Relaxed surfaces of PbPrO (P4/nmm)

Miller indices refer to the conventional cell with roughly a = 4.2 Å, c = 8.3 Å. A slab's termination, or an adsorbate's site, needn't be the most stable one. Unless it was free, the lattice is the bulk crystal's, which may come from another functional.

A (001) slab (4 O, 4 Pb and 4 Pr atoms), relaxed in r2SCAN with the first 5 atoms held:
12
Lattice="4.1429 0 0 0 4.1429 0 0 0 29.7689" pbc="T T F"
Pb 3.107 3.107 12.39
Pb 1.036 1.036 13.732
Pr 3.107 3.107 16.037
O 3.107 1.036 17.19
O 1.036 3.107 17.19
Pr 3.107 3.107 7.933
O 3.107 1.036 8.958
O 1.036 3.107 8.958
Pr 1.036 1.036 10.229
Pr 1.036 1.036 18.354
Pb 3.107 3.107 20.687
Pb 1.036 1.036 22.259

A (102) slab (10 O, 10 Pb and 10 Pr atoms), relaxed in r2SCAN:
30
Lattice="4.1429 0 0 0 11.6977 0 0 0 28.7199" pbc="T T F"
O 1.036 9.364 7.917
Pb 1.036 1.665 8.12
Pb 3.107 3.909 8.411
Pr 1.036 7.133 8.572
Pr 3.107 10.175 8.645
O 3.107 7.916 9.282
Pb 3.107 1.332 10.792
O 1.036 6.578 10.796
Pr 1.036 4.277 11.425
Pr 3.107 7.38 11.639
Pb 1.036 10.534 11.702
O 3.107 5.121 12.259
O 1.036 3.647 13.686
Pb 3.107 9.968 14.063
Pr 1.036 1.339 14.206
Pr 3.107 4.449 14.514
Pb 1.036 7.518 14.657
O 3.107 2.142 15.034
O 1.036 0.667 16.461
Pb 3.107 6.952 17.017
Pr 1.036 10.107 17.081
Pr 3.107 1.512 17.294
Pb 1.036 4.457 17.927
O 3.107 10.908 17.924
O 1.036 9.571 19.438
Pr 1.036 7.311 20.075
Pr 3.107 10.353 20.148
Pb 1.036 1.88 20.309
Pb 3.107 4.124 20.6
O 3.107 8.122 20.803

A (101) slab (8 O, 8 Pb and 8 Pr atoms), relaxed in r2SCAN:
24
Lattice="4.1429 0 0 0 9.2383 0 0 0 29.1217" pbc="T T F"
O 1.036 7.693 8.102
Pb 1.036 2.42 8.2
Pr 3.107 8.693 8.572
Pr 1.036 5.813 9.455
O 3.107 6.803 9.925
Pb 3.107 2.967 10.408
Pb 1.036 0.716 11.307
O 1.036 5.992 11.806
Pr 3.107 7.006 12.317
Pr 1.036 4.003 13.129
O 3.107 5.067 13.646
Pb 3.107 0.991 13.875
Pb 1.036 8.196 15.246
O 1.036 4.12 15.476
Pr 3.107 5.185 15.993
Pr 1.036 2.181 16.805
O 3.107 3.195 17.315
Pb 3.107 8.471 17.814
Pb 1.036 6.22 18.714
O 1.036 2.385 19.197
Pr 3.107 3.374 19.667
Pr 1.036 0.494 20.55
Pb 3.107 6.767 20.922
O 3.107 1.494 21.02

A (201) slab (12 O, 12 Pb and 12 Pr atoms), relaxed in r2SCAN:
36
Lattice="4.1429 0 0 0 17.0264 0 0 0 27.6151" pbc="T T F"
O 1.036 16.272 7.965
Pr 3.107 0.21 8.312
Pb 1.036 11.153 9.064
Pb 3.107 3.565 9.31
O 1.036 7.316 9.662
Pr 1.036 14.614 9.708
Pr 3.107 8.346 9.92
O 3.107 15.66 9.95
Pb 1.036 1.729 10.713
Pb 3.107 12.141 11.157
Pr 1.036 5.69 11.291
O 3.107 6.829 11.64
O 1.036 15.231 11.978
Pr 3.107 16.328 12.292
Pb 1.036 10.179 12.415
Pb 3.107 2.903 12.741
O 1.036 6.288 13.615
Pr 1.036 13.592 13.708
Pr 3.107 7.411 13.907
O 3.107 14.715 14
Pb 1.036 1.074 14.874
Pb 3.107 10.825 15.2
Pr 1.036 4.676 15.323
O 3.107 5.773 15.637
O 1.036 14.175 15.975
Pr 3.107 15.314 16.324
Pb 1.036 8.862 16.458
Pb 3.107 2.248 16.902
O 1.036 5.343 17.665
Pr 1.036 12.658 17.695
Pr 3.107 6.389 17.907
O 3.107 13.688 17.953
Pb 1.036 0.412 18.305
Pb 3.107 9.85 18.551
Pr 1.036 3.767 19.303
O 3.107 4.731 19.65

A (203) slab (14 O, 14 Pb and 14 Pr atoms), relaxed in r2SCAN with the first 16 atoms held:
42
Lattice="4.1429 0 0 0 20.6689 0 0 0 27.1457" pbc="T T F"
Pb 1.036 20.318 11.515
Pr 3.107 17.23 11.783
Pr 1.036 14.143 12.052
Pb 3.107 11.055 12.321
O 1.036 4.729 12.745
O 3.107 15.064 12.745
Pb 1.036 8.738 13.17
Pr 3.107 5.65 13.438
Pr 1.036 2.563 13.707
Pb 3.107 20.144 13.976
O 3.107 3.484 14.4
O 1.036 13.818 14.4
Pb 1.036 17.827 14.825
Pr 3.107 14.739 15.093
Pr 1.036 11.652 15.363
Pb 3.107 8.564 15.631
O 1.036 18.633 7.853
Pr 3.107 19.56 8.502
Pb 1.036 1.87 8.613
Pr 1.036 16.522 8.797
Pb 3.107 13.343 9.145
O 3.107 17.409 9.404
O 1.036 7.224 9.538
Pb 1.036 11.146 9.469
Pr 3.107 8.094 10.163
Pr 1.036 5.057 10.42
Pb 3.107 2.06 10.842
O 3.107 5.929 11.063
O 1.036 16.322 11.087
O 1.036 2.284 16.083
O 3.107 12.56 16.059
Pb 1.036 6.153 16.304
Pr 3.107 3.156 16.726
Pr 1.036 0.119 16.982
O 3.107 0.989 17.607
O 1.036 11.473 17.741
Pb 3.107 17.736 17.677
Pb 1.036 15.539 18
Pr 3.107 12.36 18.348
Pb 3.107 6.343 18.533
Pr 1.036 9.322 18.644
O 3.107 10.249 19.292

A (103) slab (10 O, 10 Pb and 10 Pr atoms), relaxed in r2SCAN with the first 11 atoms held:
30
Lattice="4.1429 0 0 0 14.9216 0 0 0 26.4644" pbc="T T F"
Pr 3.107 2.619 11.62
O 3.107 0.256 11.807
Pb 1.036 5.62 12.394
Pb 3.107 8.088 12.365
O 1.036 13.452 12.953
Pr 1.036 11.089 13.139
Pr 3.107 14.09 13.913
O 3.107 11.727 14.099
Pb 1.036 2.17 14.687
Pb 3.107 4.637 14.658
O 1.036 10.002 15.246
Pb 3.107 0.145 7.649
Pb 1.036 12.788 7.612
O 1.036 5.369 8.438
Pr 1.036 3.045 8.592
Pr 3.107 6.008 9.326
O 3.107 3.678 9.486
Pb 3.107 11.489 9.946
Pb 1.036 9.011 10.028
O 1.036 1.994 10.648
Pr 1.036 14.54 10.873
Pr 1.036 7.637 15.336
Pr 3.107 10.691 16.144
O 3.107 8.298 16.442
Pb 1.036 13.623 16.977
Pb 3.107 0.94 17.238
O 1.036 6.471 17.478
Pr 1.036 4.047 17.566
Pr 3.107 6.945 18.33
O 3.107 4.679 18.467

A (103) slab (20 O, 20 Pb and 20 Pr atoms), relaxed in r2SCAN with the first 24 atoms held:
60
Lattice="4.1429 0 0 0 29.8432 0 0 0 27.0521" pbc="T T F"
Pr 3.107 2.619 11.62
Pr 3.107 17.541 11.62
O 3.107 0.256 11.807
O 3.107 15.178 11.807
Pb 1.036 5.62 12.394
Pb 3.107 8.088 12.365
Pb 1.036 20.542 12.394
Pb 3.107 23.01 12.365
O 1.036 13.452 12.953
O 1.036 28.374 12.953
Pr 1.036 11.089 13.139
Pr 1.036 26.011 13.139
Pr 3.107 14.09 13.913
Pr 3.107 29.012 13.913
O 3.107 11.727 14.099
O 3.107 26.649 14.099
Pb 1.036 2.17 14.687
Pb 3.107 4.637 14.658
Pb 1.036 17.091 14.687
Pb 3.107 19.559 14.658
O 1.036 10.002 15.246
O 1.036 24.923 15.246
Pr 1.036 7.639 15.432
Pr 1.036 22.56 15.432
Pb 1.036 27.355 7.412
Pb 3.107 29.655 7.815
O 1.036 5.357 8.483
O 1.036 20.445 8.522
Pr 1.036 3.016 8.604
Pr 1.036 18.188 8.632
Pr 3.107 5.993 9.372
Pr 3.107 21.092 9.424
O 3.107 3.65 9.463
O 3.107 18.666 9.484
Pb 1.036 9.201 9.819
Pb 1.036 24.087 9.988
Pb 3.107 26.587 9.964
Pb 3.107 11.468 10.103
O 1.036 16.856 10.541
O 1.036 2.004 10.653
Pr 1.036 14.469 10.907
Pr 1.036 29.446 10.856
Pr 3.107 10.711 16.146
Pr 3.107 25.576 16.196
O 3.107 23.175 16.399
O 3.107 8.323 16.511
Pb 1.036 13.711 16.949
Pb 3.107 1.092 17.064
Pb 1.036 28.436 17.088
Pb 3.107 15.978 17.234
Pr 1.036 4.088 17.628
O 1.036 6.514 17.568
O 1.036 21.529 17.589
Pr 1.036 19.187 17.68
Pr 3.107 6.991 18.421
Pr 3.107 22.163 18.448
O 3.107 4.734 18.531
O 3.107 19.822 18.57
Pb 1.036 25.367 19.237
Pb 3.107 27.667 19.64

A (111) slab (10 O, 10 Pb and 10 Pr atoms), relaxed in r2SCAN:
30
Lattice="5.8589 0 0 2.9295 8.7616 0 0 0 28.5937" pbc="T T F"
Pr 2.93 8.412 8.135
Pb 2.93 1.788 8.567
O 4.31 6.869 8.819
O 7.408 6.869 8.819
Pb 5.859 3.081 9.131
Pr 2.93 5.248 9.77
Pr 5.859 7.364 10.439
Pb 5.859 0.813 11.305
O 4.384 5.828 11.546
O 7.334 5.828 11.546
Pb 2.929 2.092 11.693
Pr 5.859 4.275 12.526
Pr 2.929 6.422 13.3
Pb 5.859 8.615 14.04
O 4.387 4.844 14.297
O 7.331 4.844 14.297
Pb 5.859 1.072 14.553
Pr 2.929 3.265 15.294
Pr 5.859 5.413 16.068
Pb 2.929 7.595 16.901
O 1.475 3.859 17.047
O 4.383 3.86 17.048
Pb 2.929 0.113 17.288
Pr 5.859 2.323 18.155
Pr 2.929 4.439 18.823
Pb 5.859 6.606 19.462
O 1.549 2.818 19.774
O 4.31 2.818 19.774
Pb 2.929 7.899 20.027
Pr 2.929 1.275 20.459

A (212) slab (14 O, 14 Pb and 14 Pr atoms), relaxed in r2SCAN with the first 16 atoms held:
42
Lattice="9.2383 0 0 -1.8578 9.0755 0 0 0 27.294" pbc="T T F"
Pb -1.089 6.869 11.26
O 4.129 6.992 11.534
O 5.058 0.563 12.379
Pb 1.038 0.685 12.654
Pr 2.17 7.536 12.753
Pb 8.149 3.087 12.95
Pr 5.159 5.311 12.851
O 4.129 3.209 13.224
O 3.2 5.856 14.07
Pb -0.819 5.979 14.344
Pr 2.17 3.754 14.443
Pr 5.159 1.529 14.541
Pb 6.291 8.38 14.64
O 2.271 8.502 14.915
O 3.2 2.074 15.76
Pb 8.419 2.196 16.034
Pr 6.991 7.368 8.055
O 5.928 5.419 8.199
Pb 0.63 5.589 8.18
O 5.113 8 8.993
Pr 3.986 6.04 9.397
Pr 6.961 3.825 9.524
Pb 1.059 8.364 9.473
Pb 0.674 1.444 9.557
O 5.963 1.836 9.889
O 5.007 4.368 10.692
Pb 1.112 4.277 10.91
Pr 6.942 0.083 10.989
Pr 4.028 2.219 11.074
Pr 3.302 6.846 16.22
Pr 0.387 8.982 16.305
Pb 6.218 4.788 16.384
O 2.323 4.697 16.602
O 1.367 7.229 17.405
Pb 6.656 7.621 17.737
Pb 6.271 0.701 17.821
Pr 0.369 5.24 17.771
Pr 3.344 3.025 17.897
O 2.217 1.066 18.301
Pb 6.699 3.476 19.114
O 1.402 3.646 19.095
Pr 0.338 1.698 19.239

A (213) slab (14 O, 14 Pb and 14 Pr atoms), relaxed in r2SCAN with the first 16 atoms held:
42
Lattice="9.2637 0 0 -1.8527 9.9538 0 0 0 25.8004" pbc="T T F"
O 7.874 4.914 10.979
Pb 6.948 1.011 11.373
Pb 2.316 9.335 11.353
O 1.39 5.432 11.747
Pr -0.463 6.905 11.872
Pr 6.021 4.476 12.391
O 4.169 5.949 12.516
Pb 0.463 0.416 12.89
Pb 3.242 2.046 12.91
O 6.948 6.466 13.284
Pr 5.095 7.939 13.409
Pr 2.316 5.51 13.928
O 0.463 6.983 14.053
Pb 6.021 1.45 14.427
Pb -0.463 3.08 14.447
O 3.242 7.501 14.821
Pr 7.612 1.472 8.049
O 5.953 2.961 7.951
Pb 3.204 9.092 8.32
Pb 0.595 7.497 8.5
O 8.636 3.304 8.704
Pr 6.99 4.88 8.856
Pr 4.189 2.496 9.38
O 2.448 3.906 9.506
Pb 1.307 0.07 9.635
Pb 6.022 8.346 9.777
O 5.142 4.478 10.204
Pr 3.214 5.908 10.359
Pr 0.547 3.447 10.706
Pr 1.306 8.968 15.094
Pr 7.902 6.508 15.441
O 5.974 7.937 15.596
Pb 5.095 4.069 16.023
Pb 2.399 2.391 16.165
O -0.596 8.509 16.294
Pr 6.927 9.919 16.42
Pr 4.126 7.536 16.944
O 2.48 9.111 17.096
Pb 1.257 4.918 17.301
Pb 7.913 3.323 17.481
Pr 5.357 0.989 17.752
O 5.164 9.454 17.849

A (113) slab (12 O, 12 Pb and 12 Pr atoms), relaxed in r2SCAN with the first 12 atoms held:
36
Lattice="5.8589 0 0 2.9295 12.059 0 0 0 26.5671" pbc="T T F"
Pb 2.929 9.09 11.792
Pr 2.929 5.376 12.117
O 1.465 3.519 12.281
O 4.394 3.519 12.281
Pr 2.929 1.663 12.444
Pb 5.859 10.008 12.769
Pb 5.859 6.955 13.798
Pr 5.859 3.241 14.123
O 1.465 1.384 14.286
O 4.394 1.384 14.286
Pr 2.929 11.587 14.45
Pb 2.929 7.873 14.775
Pb 5.859 1.03 7.815
O 4.319 7.79 8.348
O 7.398 7.79 8.348
Pr 2.929 9.527 8.397
Pr 2.929 5.962 8.5
Pb 2.929 2.236 8.76
Pb 5.859 11.344 9.623
Pr 5.859 7.539 10.058
O 1.452 5.622 10.235
O 4.407 5.622 10.235
Pr 5.859 3.734 10.461
Pb 5.859 0.094 10.808
Pb 2.93 4.809 15.759
Pr 2.929 1.169 16.106
O 4.407 11.34 16.332
O 7.311 11.34 16.332
Pr 5.859 9.424 16.509
Pb 5.859 5.619 16.944
Pb 5.859 2.668 17.807
Pr 2.93 11 18.067
Pr 2.93 7.435 18.17
O 4.32 9.173 18.219
O 7.398 9.173 18.219
Pb 2.93 3.874 18.752

A (301) slab (16 O, 16 Pb and 16 Pr atoms), relaxed in r2SCAN:
48
Lattice="4.1429 0 0 0 25.116 0 0 0 27.1373" pbc="T T F"
O 1.036 24.65 7.963
Pr 3.107 0.52 8.238
Pb 3.107 3.965 8.962
O 1.036 7.899 9.063
Pr 3.107 8.852 9.348
Pb 1.036 19.572 9.351
Pr 1.036 23.113 9.818
O 3.107 24.186 9.984
Pb 3.107 12.31 10.145
Pb 1.036 2.234 10.497
O 1.036 15.909 10.575
Pr 3.107 16.91 10.747
Pr 1.036 6.247 10.78
O 3.107 7.377 11.053
Pb 3.107 20.632 11.323
Pb 1.036 10.605 11.639
O 1.036 23.912 12.019
Pr 1.036 14.358 12.286
Pr 3.107 25.031 12.264
Pb 3.107 3.553 12.415
O 3.107 15.497 12.57
O 1.036 6.969 13.053
Pb 1.036 18.885 13.215
Pr 3.107 8.144 13.294
Pr 1.036 22.383 13.843
Pb 3.107 11.641 13.922
O 3.107 23.558 14.084
O 1.036 15.03 14.567
Pb 1.036 1.857 14.723
Pr 1.036 5.496 14.874
Pr 3.107 16.169 14.851
O 3.107 6.615 15.118
Pb 3.107 19.922 15.498
Pb 1.036 9.895 15.814
O 1.036 23.15 16.084
Pr 1.036 13.617 16.39
Pr 3.107 24.28 16.357
Pb 3.107 3.177 16.64
O 3.107 14.618 16.563
Pb 1.036 18.217 16.992
O 1.036 6.341 17.154
Pr 3.107 7.414 17.319
Pb 3.107 10.955 17.786
Pr 1.036 21.675 17.79
O 3.107 22.628 18.075
Pb 1.036 1.446 18.175
Pr 1.036 4.891 18.9
O 3.107 5.876 19.174
